Relaxed structures: P63mc ZnO(0001)B on Fd-3m Si(111)

4 cells of ZnO(0001)B on 3 of Si(111), with [2-1-10] along [1-21]; the film is strained by +2.9% and +2.9% in the plane and −3.1% along its normal. The learned potential PET-MAD placed the film on the substrate, for up to three pairs of terminations. DFT then relaxed up to 6 Å on each side of the interface, with the rest of the substrate held and the rest of the film rigid, and the same atoms of each slab alone.

The interface (3 H, 36 O, 48 Si and 36 Zn atoms), relaxed in r2SCAN+rVV10:
123
Lattice="0 6.6516 0 -5.7604 -3.3258 0 0 0 61.44" pbc="T T F"
H -3.829 0.006 6.689
H -5.749 3.332 6.689
H -1.909 3.332 6.689
Si -3.832 0.004 8.183
Si -5.752 3.33 8.183
Si -1.911 3.33 8.183
Si -5.753 1.111 8.939
Si -1.913 1.111 8.939
Si -3.833 4.437 8.939
Si -5.751 1.112 11.288
Si -1.911 1.112 11.288
Si -3.831 4.438 11.288
Si -5.751 -1.106 12.068
Si -3.831 2.22 12.068
Si -1.911 5.546 12.068
Si -1.92 -1.109 14.415
Si -3.84 2.217 14.415
Si 0 2.217 14.415
Si -3.84 0 15.199
Si 0 0 15.199
Si -1.92 3.326 15.199
Si -3.84 0 17.55
Si 0 0 17.55
Si -1.92 3.326 17.55
Si -3.84 -2.217 18.334
Si -1.92 1.109 18.334
Si 0 4.434 18.334
Si -3.84 -2.217 20.686
Si -1.92 1.109 20.686
Si 0 4.434 20.686
Si -1.92 -1.109 21.47
Si -3.84 2.217 21.47
Si 0 2.217 21.47
Si -1.92 -1.109 23.822
Si -3.84 2.217 23.822
Si 0 2.217 23.822
Si -3.84 0 24.605
Si 0 0 24.605
Si -1.92 3.326 24.605
Si -3.873 0.029 26.96
Si -1.884 3.334 26.96
Si -0.015 6.611 26.961
Si -3.844 -2.218 27.615
Si -1.925 1.108 27.701
Si -0.004 4.432 27.903
Si -3.846 -2.218 29.918
Si -1.928 1.103 30.037
Si -0.005 4.429 30.362
Si -5.739 -1.253 30.88
Si -2.057 -1.073 30.88
Si -3.745 2.312 30.878
O -5.66 -1.727 32.52
O -2.499 -0.927 32.524
O -3.394 2.63 32.517
Zn -3.851 -2.211 33.288
Zn -4.289 1.234 33.527
Zn -0.566 3.119 33.537
Zn -0.826 5.663 33.519
O -3.842 -2.204 35.254
O -0.972 -0.528 35.406
O -3.819 1.131 35.415
O -0.964 2.773 35.407
Zn -5.746 -2.212 35.957
Zn -2.896 -0.551 35.954
Zn -5.757 1.127 36.014
Zn -2.879 2.808 35.956
O -2.88 -0.539 37.934
O 0 1.124 37.934
O -2.88 2.787 37.934
O 0 4.45 37.934
Zn -3.84 -2.201 38.461
Zn -0.959 -0.539 38.461
Zn -3.84 1.124 38.461
Zn -0.959 2.787 38.461
O -3.841 -2.201 40.453
O -0.961 -0.539 40.453
O -3.841 1.124 40.453
O -0.961 2.787 40.453
Zn -2.881 -0.539 40.981
Zn -0.001 1.124 40.981
Zn -2.881 2.787 40.981
Zn -0.001 4.45 40.981
O -2.88 -0.539 42.974
O 0 1.124 42.974
O -2.88 2.787 42.974
O 0 4.45 42.974
Zn -3.84 -2.201 43.501
Zn -0.959 -0.539 43.501
Zn -3.84 1.124 43.501
Zn -0.959 2.787 43.501
O -3.841 -2.201 45.493
O -0.961 -0.539 45.493
O -3.841 1.124 45.493
O -0.961 2.787 45.493
Zn -2.881 -0.539 46.021
Zn -0.001 1.124 46.021
Zn -2.881 2.787 46.021
Zn -0.001 4.45 46.021
O -2.88 -0.539 48.013
O 0 1.124 48.013
O -2.88 2.787 48.013
O 0 4.45 48.013
Zn -3.84 -2.201 48.54
Zn -0.959 -0.539 48.54
Zn -3.84 1.124 48.54
Zn -0.959 2.787 48.54
O -3.818 -2.159 50.53
O -1.005 -0.537 50.53
O -3.818 1.087 50.529
O -0.959 2.788 50.496
Zn -5.744 -2.228 50.992
Zn -5.744 1.154 50.992
Zn -2.913 2.789 50.989
Zn -2.88 -0.537 51.309
O -2.82 2.793 52.949
O -0.028 1.181 52.953
O -0.03 4.404 52.951
Zn -0.96 2.792 53.14
O -2.881 -0.527 53.353
Zn -3.944 4.27 53.748
Zn -0.75 6.116 53.75
Zn -3.94 1.302 53.752
O -4.798 2.786 54.74

The strained slab of P63mc ZnO(0001)B alone (36 O and 36 Zn atoms), relaxed in r2SCAN+rVV10:
72
Lattice="0 6.6516 0 -5.7604 -3.3258 0 0 0 35.84" pbc="T T F"
O -5.731 -2.206 7.037
O -2.901 -0.572 7.038
O -2.902 2.811 7.037
Zn -3.844 -2.206 7.458
Zn -1.116 -0.28 7.525
Zn -3.541 1.119 7.525
Zn -1.118 2.517 7.525
O -3.845 -2.206 9.511
O -3.859 1.119 9.468
O -0.958 2.795 9.467
O -0.957 6.096 9.468
Zn -5.738 -2.206 10.026
Zn -2.898 -0.566 10.026
Zn -2.898 2.805 10.026
Zn -0.005 4.445 10.027
O -2.885 -0.544 12.005
O -0.005 1.119 12.005
O -2.885 2.782 12.005
O -0.005 4.445 12.005
Zn -3.845 -2.207 12.532
Zn -0.965 -0.544 12.532
Zn -3.845 1.119 12.532
Zn -0.965 2.782 12.532
O -3.846 -2.206 14.525
O -0.966 -0.543 14.525
O -3.846 1.119 14.525
O -0.966 2.782 14.525
Zn -2.886 -0.543 15.052
Zn -0.006 1.119 15.052
Zn -2.886 2.782 15.052
Zn -0.006 4.445 15.052
O -2.885 -0.544 17.045
O -0.005 1.119 17.045
O -2.885 2.782 17.045
O -0.005 4.445 17.045
Zn -3.845 -2.207 17.572
Zn -0.965 -0.544 17.572
Zn -3.845 1.119 17.572
Zn -0.965 2.782 17.572
O -3.846 -2.206 19.564
O -0.966 -0.543 19.564
O -3.846 1.119 19.564
O -0.966 2.782 19.564
Zn -2.886 -0.543 20.092
Zn -0.006 1.119 20.092
Zn -2.886 2.782 20.092
Zn -0.006 4.445 20.092
O -2.885 -0.544 22.084
O -0.005 1.119 22.084
O -2.885 2.782 22.084
O -0.005 4.445 22.084
Zn -3.845 -2.207 22.611
Zn -0.965 -0.544 22.611
Zn -3.845 1.119 22.611
Zn -0.965 2.782 22.611
O -3.823 -2.164 24.601
O -1.01 -0.542 24.601
O -3.823 1.082 24.6
O -0.964 2.783 24.567
Zn -5.749 -2.233 25.064
Zn -5.75 1.149 25.063
Zn -2.919 2.784 25.06
Zn -2.885 -0.542 25.38
O -0.033 1.175 27.024
O -2.826 2.788 27.02
O -0.035 4.399 27.022
Zn -0.965 2.787 27.211
O -2.887 -0.532 27.425
Zn -3.945 1.298 27.823
Zn -3.95 4.265 27.819
Zn -0.756 6.111 27.821
O -4.804 2.781 28.811

The interface (3 H, 36 O, 48 Si and 36 Zn atoms), relaxed in r2SCAN+rVV10:
123
Lattice="0 6.6516 0 -5.7604 -3.3258 0 0 0 60.48" pbc="T T F"
H -3.829 0.006 6.866
H -5.749 3.332 6.866
H -1.909 3.332 6.866
Si -3.832 0.004 8.36
Si -5.752 3.33 8.36
Si -1.911 3.33 8.36
Si -5.753 1.111 9.116
Si -1.913 1.111 9.116
Si -3.833 4.437 9.116
Si -5.751 1.112 11.465
Si -1.911 1.112 11.465
Si -3.831 4.438 11.465
Si -5.751 -1.106 12.244
Si -3.831 2.22 12.244
Si -1.911 5.546 12.244
Si -1.92 -1.109 14.591
Si -3.84 2.217 14.591
Si 0 2.217 14.591
Si -3.84 0 15.375
Si 0 0 15.375
Si -1.92 3.326 15.375
Si -3.84 0 17.727
Si 0 0 17.727
Si -1.92 3.326 17.727
Si -3.84 -2.217 18.511
Si -1.92 1.109 18.511
Si 0 4.434 18.511
Si -3.84 -2.217 20.862
Si -1.92 1.109 20.862
Si 0 4.434 20.862
Si -1.92 -1.109 21.646
Si -3.84 2.217 21.646
Si 0 2.217 21.646
Si -1.92 -1.109 23.998
Si -3.84 2.217 23.998
Si 0 2.217 23.998
Si -3.84 0 24.782
Si 0 0 24.782
Si -1.92 3.326 24.782
Si -3.874 -0.044 27.135
Si -1.939 3.338 27.118
Si -5.749 -3.313 27.153
Si -1.97 1.107 27.81
Si -0.016 4.441 27.895
Si -3.817 4.407 28.015
Si -1.95 1.155 30.114
Si -0.002 4.35 30.235
Si -3.743 4.373 30.438
Si -5.732 -1.27 30.994
Si -1.801 -0.925 31.101
Si -3.912 2.07 31.201
Zn -1.769 3.288 31.8
O -1.54 -0.461 32.703
O -4.103 1.791 32.909
O -4.114 -1.618 33.501
Zn -3.203 0.03 33.738
Zn -0.232 1.857 33.651
O -1.392 3.461 33.681
Zn -0.29 5.081 33.792
Zn -3.321 3.417 34.035
O -3.164 0.142 35.688
O -0.329 1.738 35.68
O -0.277 5.132 35.722
O -3.222 3.41 35.952
Zn -4.186 -1.527 36.297
Zn -1.261 0.125 36.326
Zn -1.254 3.412 36.287
Zn -4.154 1.729 36.359
O -4.155 -1.558 38.291
O -1.275 0.105 38.291
O -4.155 1.768 38.291
O -1.275 3.431 38.291
Zn -3.195 0.105 38.819
Zn -0.315 1.768 38.819
Zn -3.195 3.431 38.819
Zn -0.315 5.094 38.819
O -3.195 0.105 40.811
O -0.314 1.768 40.811
O -3.195 3.43 40.811
O -0.314 5.093 40.811
Zn -4.154 -1.558 41.339
Zn -1.274 0.105 41.339
Zn -4.154 1.768 41.339
Zn -1.274 3.431 41.339
O -4.155 -1.558 43.331
O -1.275 0.105 43.331
O -4.155 1.768 43.331
O -1.275 3.431 43.331
Zn -3.195 0.105 43.859
Zn -0.315 1.768 43.859
Zn -3.195 3.431 43.859
Zn -0.315 5.094 43.859
O -3.195 0.105 45.851
O -0.314 1.768 45.851
O -3.195 3.43 45.851
O -0.314 5.093 45.851
Zn -4.154 -1.558 46.378
Zn -1.274 0.105 46.378
Zn -4.154 1.768 46.378
Zn -1.274 3.431 46.378
O -4.155 -1.558 48.371
O -1.275 0.105 48.371
O -4.155 1.768 48.371
O -1.275 3.431 48.371
Zn -3.195 0.105 48.899
Zn -0.315 1.768 48.899
Zn -3.195 3.431 48.899
Zn -0.315 5.094 48.899
O -3.195 3.434 50.847
O -3.19 0.107 50.883
O -0.317 1.769 50.883
O -0.316 5.098 50.883
Zn -1.273 0.108 51.343
Zn -4.127 -1.604 51.489
Zn -4.126 1.817 51.484
Zn -1.331 3.433 51.488
O -4.197 -1.474 53.42
O -1.271 0.112 53.44
O -4.191 1.705 53.417
O -1.191 3.441 53.42
Zn -3.216 0.113 53.638
Zn -0.303 1.798 53.641
Zn -0.295 5.077 53.64

The strained slab of P63mc ZnO(0001)B alone (36 O and 36 Zn atoms), relaxed in r2SCAN+rVV10:
72
Lattice="0 6.6516 0 -5.7604 -3.3258 0 0 0 34.56" pbc="T T F"
Zn -5.138 0.083 6.618
O -4.239 -1.473 7.425
O -4.239 1.639 7.425
O -1.174 3.409 7.426
O -1.297 0.083 7.544
Zn -3.218 3.409 7.799
Zn -3.082 0.083 8.139
Zn -0.405 1.628 8.139
Zn -0.405 5.189 8.14
O -3.218 3.407 9.844
O -3.221 0.081 10.089
O -0.336 1.747 10.089
O -0.336 5.067 10.089
Zn -4.161 -1.611 10.561
Zn -1.298 0.082 10.605
Zn -4.161 1.773 10.561
Zn -1.331 3.407 10.561
O -4.178 -1.581 12.551
O -1.298 0.081 12.551
O -4.178 1.744 12.551
O -1.298 3.407 12.551
Zn -3.218 0.081 13.079
Zn -0.338 1.744 13.079
Zn -3.218 3.407 13.079
Zn -0.338 5.07 13.079
O -3.217 0.081 15.071
O -0.337 1.744 15.071
O -3.217 3.407 15.071
O -0.337 5.07 15.071
Zn -4.176 -1.582 15.598
Zn -1.296 0.081 15.598
Zn -4.176 1.744 15.598
Zn -1.296 3.407 15.598
O -4.178 -1.581 17.591
O -1.298 0.081 17.591
O -4.178 1.744 17.591
O -1.298 3.407 17.591
Zn -3.218 0.081 18.119
Zn -0.338 1.744 18.119
Zn -3.218 3.407 18.119
Zn -0.338 5.07 18.119
O -3.217 0.081 20.111
O -0.337 1.744 20.111
O -3.217 3.407 20.111
O -0.337 5.07 20.111
Zn -4.176 -1.582 20.638
Zn -1.296 0.081 20.638
Zn -4.176 1.744 20.638
Zn -1.296 3.407 20.638
O -4.178 -1.581 22.631
O -1.298 0.081 22.631
O -4.178 1.744 22.631
O -1.298 3.407 22.631
Zn -3.218 0.081 23.158
Zn -0.338 1.744 23.158
Zn -3.218 3.407 23.158
Zn -0.338 5.07 23.158
O -3.212 0.084 25.143
O -0.339 1.745 25.143
O -3.218 3.411 25.107
O -0.338 5.075 25.143
Zn -1.295 0.084 25.603
Zn -4.149 -1.627 25.749
Zn -4.149 1.793 25.744
Zn -1.353 3.41 25.748
O -4.22 -1.498 27.679
O -1.293 0.089 27.7
O -4.214 1.681 27.677
O -1.214 3.417 27.68
Zn -3.238 0.089 27.898
Zn -0.325 1.775 27.901
Zn -0.318 5.054 27.9
